Crystal record: LiMgAgTe2 (I-4m2)

LiMgAgTe2 was derived from CsMgAgTe2 (I-4m2; itself a constructed crystal) by replacing Cs by Li.

We optimised the atoms and lattice with plane-wave r2SCAN in VASP, keeping the symmetry. We then ran the hybrid HSE06 (VASP) on the result. For comparison we relaxed it with PBEsol (Quantum ESPRESSO).

Computing times, on virtual CPUs of a shared Intel Xeon server
Method | k-points | One run
r2SCAN (VASP) | 5×5×5 | not given
PBEsol (Quantum ESPRESSO) | 5×5×5 | not given
SCAN (GPAW) | 5×5×5 | 5.2 min on 2 CPUs
TASK (GPAW) | 5×5×5 | 2.6 min on 2 CPUs
r2SCAN0 (VASP) | 3×3×3 | not given
HSE06 (VASP) | 4×4×4 | not given
One run is the wall time to compute the 5-atom cell from scratch, at fixed geometry with those k-points, plus any analysis of its bands, orbitals and charges, which differs between methods. Semilocal runs correct the energies, forces and stresses of HSE06 (VASP) for a coarse k-mesh, and a single run's time leaves them out.

A machine-learned potential finds that this structure, once disturbed, distorts and gains at least 140 meV per atom. Spin-orbit coupling is left out of the properties listed below, though the crystal holds Te. The HSE06 k-mesh is coarse, which can put its gap about 0.05 eV off.

The crystal is tetragonal (I-4m2). Its primitive cell in extended XYZ format, in Å:
5
Lattice="0 -4.348 0 -4.348 0 0 2.174 -2.174 -7.4635" pbc="T T T"
Mg -2.174 -4.348 -3.732
Ag 0 -2.174 -3.732
Te -2.174 -2.174 -1.891
Te 0 -4.348 -5.572
Li 0 0 0

Property | Method and value
Band gap (eV) | r2SCAN gives 1.38, HSE06 gives 1.54, PBEsol gives 0.74
Formation energy (eV/atom) | r2SCAN gives −0.629, PBEsol gives −0.500
Volume per atom (Å³) | r2SCAN gives 28.22, PBEsol gives 26.81
Harmonic-mean electron mass (m_e) | r2SCAN gives 0.172, HSE06 gives 0.161, PBEsol gives 0.127

In r2SCAN the gap is indirect; the valence edge is mainly Te p and Ag d. r2SCAN0 typically makes a semiconductor's gap 0.7 eV too wide. The hybrid r2SCAN0 in the program VASP disagrees on the band gap, giving 2.59 eV. TASK in the program GPAW disagrees on the band gap, giving 2.48 eV.

At 0 K, PBEsol finds it unstable, with imaginary vibration at the zone centre (down to 125i cm⁻¹).